Relaxed structures: K2CdSiTe4

Biaxial strain was applied to K2CdSiTe4 in the (110) plane. Positive strain is tensile. Indices refer to the conventional cell of the ordered crystal (I-42m). The atoms and the rest of the lattice relaxed, so that the only stress is the imposed one.

K2CdSiTe4 (I-42m), relaxed in HSE06:
{"group": "I-42m", "cell": {"a": 8.669, "c": 7.242}, "sites": [["Cd", "2a", 0, 0, 0], ["K", "4c", 0, 0.5, 0], ["Si", "2b", 0, 0, 0.5], ["Te", "8i", 0.163, 0.163, 0.2847]]}

K2CdSiTe4 (I-42m), relaxed in PBEsol:
{"group": "I-42m", "cell": {"a": 8.467, "c": 7.119}, "sites": [["Cd", "2a", 0, 0, 0], ["K", "4c", 0, 0.5, 0], ["Si", "2b", 0, 0, 0.5], ["Te", "8i", 0.1684, 0.1684, 0.7185]]}

K2CdSiTe4 (I-42m), +1% biaxial strain in the (110) plane, relaxed in HSE06:
{"group": "Fmm2", "cell": {"a": 12.184, "b": 12.383, "c": 7.314}, "sites": [["Cd", "4a", 0, 0, 0.0008], ["K", "8b", 0.25, 0.25, 0.498], ["Si", "4a", 0, 0, 0.5006], ["Te", "8c", 0, 0.1609, 0.7156], ["Te", "8d", 0.1633, 0, 0.2857]]}

K2CdSiTe4 (I-42m), +1% biaxial strain in the (110) plane, relaxed in PBEsol:
{"group": "Fmm2", "cell": {"a": 11.899, "b": 12.094, "c": 7.19}, "sites": [["Cd", "4a", 0, 0, 0.9993], ["K", "8b", 0.25, 0.25, 0.0018], ["Si", "4a", 0, 0, 0.4995], ["Te", "8c", 0, 0.1661, 0.2812], ["Te", "8d", 0.1686, 0, 0.7176]]}

K2CdSiTe4 (I-42m), +1% biaxial strain in the (110) plane, relaxed in r2SCAN:
{"group": "Fmm2", "cell": {"a": 12.132, "b": 12.329, "c": 7.306}, "sites": [["Cd", "4a", 0, 0, 0.0007], ["K", "8b", 0.25, 0.25, 0.4981], ["Si", "4a", 0, 0, 0.5006], ["Te", "8c", 0, 0.1626, 0.7166], ["Te", "8d", 0.1649, 0, 0.2847]]}

K2CdSiTe4 (I-42m), +2% biaxial strain in the (110) plane, relaxed in HSE06:
{"group": "Fmm2", "cell": {"a": 12.112, "b": 12.506, "c": 7.387}, "sites": [["Cd", "4a", 0, 0, 0.0016], ["K", "8b", 0.25, 0.25, 0.496], ["Si", "4a", 0, 0, 0.5012], ["Te", "8c", 0, 0.1588, 0.7159], ["Te", "8d", 0.1635, 0, 0.2867]]}

K2CdSiTe4 (I-42m), +2% biaxial strain in the (110) plane, relaxed in PBEsol:
{"group": "Fmm2", "cell": {"a": 11.821, "b": 12.214, "c": 7.261}, "sites": [["Cd", "4a", 0, 0, 0.0015], ["K", "8b", 0.25, 0.25, 0.4964], ["Si", "4a", 0, 0, 0.5009], ["Te", "8c", 0, 0.1639, 0.719], ["Te", "8d", 0.1689, 0, 0.2834]]}

K2CdSiTe4 (I-42m), +2% biaxial strain in the (110) plane, relaxed in r2SCAN:
{"group": "Fmm2", "cell": {"a": 12.059, "b": 12.451, "c": 7.378}, "sites": [["Cd", "4a", 0, 0, 0.9986], ["K", "8b", 0.25, 0.25, 0.0039], ["Si", "4a", 0, 0, 0.4989], ["Te", "8c", 0, 0.1606, 0.2832], ["Te", "8d", 0.1651, 0, 0.7142]]}

K2CdSiTe4 (I-42m), +3% biaxial strain in the (110) plane, relaxed in HSE06:
{"group": "Fmm2", "cell": {"a": 12.042, "b": 12.628, "c": 7.459}, "sites": [["Cd", "4a", 0, 0, 0.9976], ["K", "8b", 0.25, 0.25, 0.0061], ["Si", "4a", 0, 0, 0.4983], ["Te", "8c", 0, 0.1568, 0.2838], ["Te", "8d", 0.1637, 0, 0.7121]]}

K2CdSiTe4 (I-42m), +3% biaxial strain in the (110) plane, relaxed in PBEsol:
{"group": "Fmm2", "cell": {"a": 11.748, "b": 12.334, "c": 7.332}, "sites": [["Cd", "4a", 0, 0, 0.9978], ["K", "8b", 0.25, 0.25, 0.0055], ["Si", "4a", 0, 0, 0.4986], ["Te", "8c", 0, 0.1617, 0.2808], ["Te", "8d", 0.1692, 0, 0.7155]]}

K2CdSiTe4 (I-42m), +3% biaxial strain in the (110) plane, relaxed in r2SCAN:
{"group": "Fmm2", "cell": {"a": 11.989, "b": 12.573, "c": 7.451}, "sites": [["Cd", "4a", 0, 0, 0.9978], ["K", "8b", 0.25, 0.25, 0.0059], ["Si", "4a", 0, 0, 0.4983], ["Te", "8c", 0, 0.1586, 0.283], ["Te", "8d", 0.1654, 0, 0.7131]]}

K2CdSiTe4 (I-42m), +3% biaxial strain in the (110) plane, other dimensions held, relaxed in HSE06:
{"group": "Fmm2", "cell": {"a": 12.261, "b": 12.628, "c": 7.459}, "sites": [["Cd", "4a", 0, 0, 0.9985], ["K", "8b", 0.25, 0.25, 0.0038], ["Si", "4a", 0, 0, 0.4989], ["Te", "8c", 0, 0.1569, 0.2847], ["Te", "8d", 0.1612, 0, 0.7127]]}

K2CdSiTe4 (I-42m), +3% biaxial strain in the (110) plane, other dimensions held, relaxed in PBEsol:
{"group": "Fmm2", "cell": {"a": 11.974, "b": 12.334, "c": 7.332}, "sites": [["Cd", "4a", 0, 0, 0.9986], ["K", "8b", 0.25, 0.25, 0.0034], ["Si", "4a", 0, 0, 0.4992], ["Te", "8c", 0, 0.1618, 0.2817], ["Te", "8d", 0.1664, 0, 0.7161]]}

K2CdSiTe4 (I-42m), +3% biaxial strain in the (110) plane, other dimensions held, relaxed in r2SCAN:
{"group": "Fmm2", "cell": {"a": 12.207, "b": 12.573, "c": 7.451}, "sites": [["Cd", "4a", 0, 0, 0.9986], ["K", "8b", 0.25, 0.25, 0.0037], ["Si", "4a", 0, 0, 0.499], ["Te", "8c", 0, 0.1586, 0.2839], ["Te", "8d", 0.1629, 0, 0.7136]]}
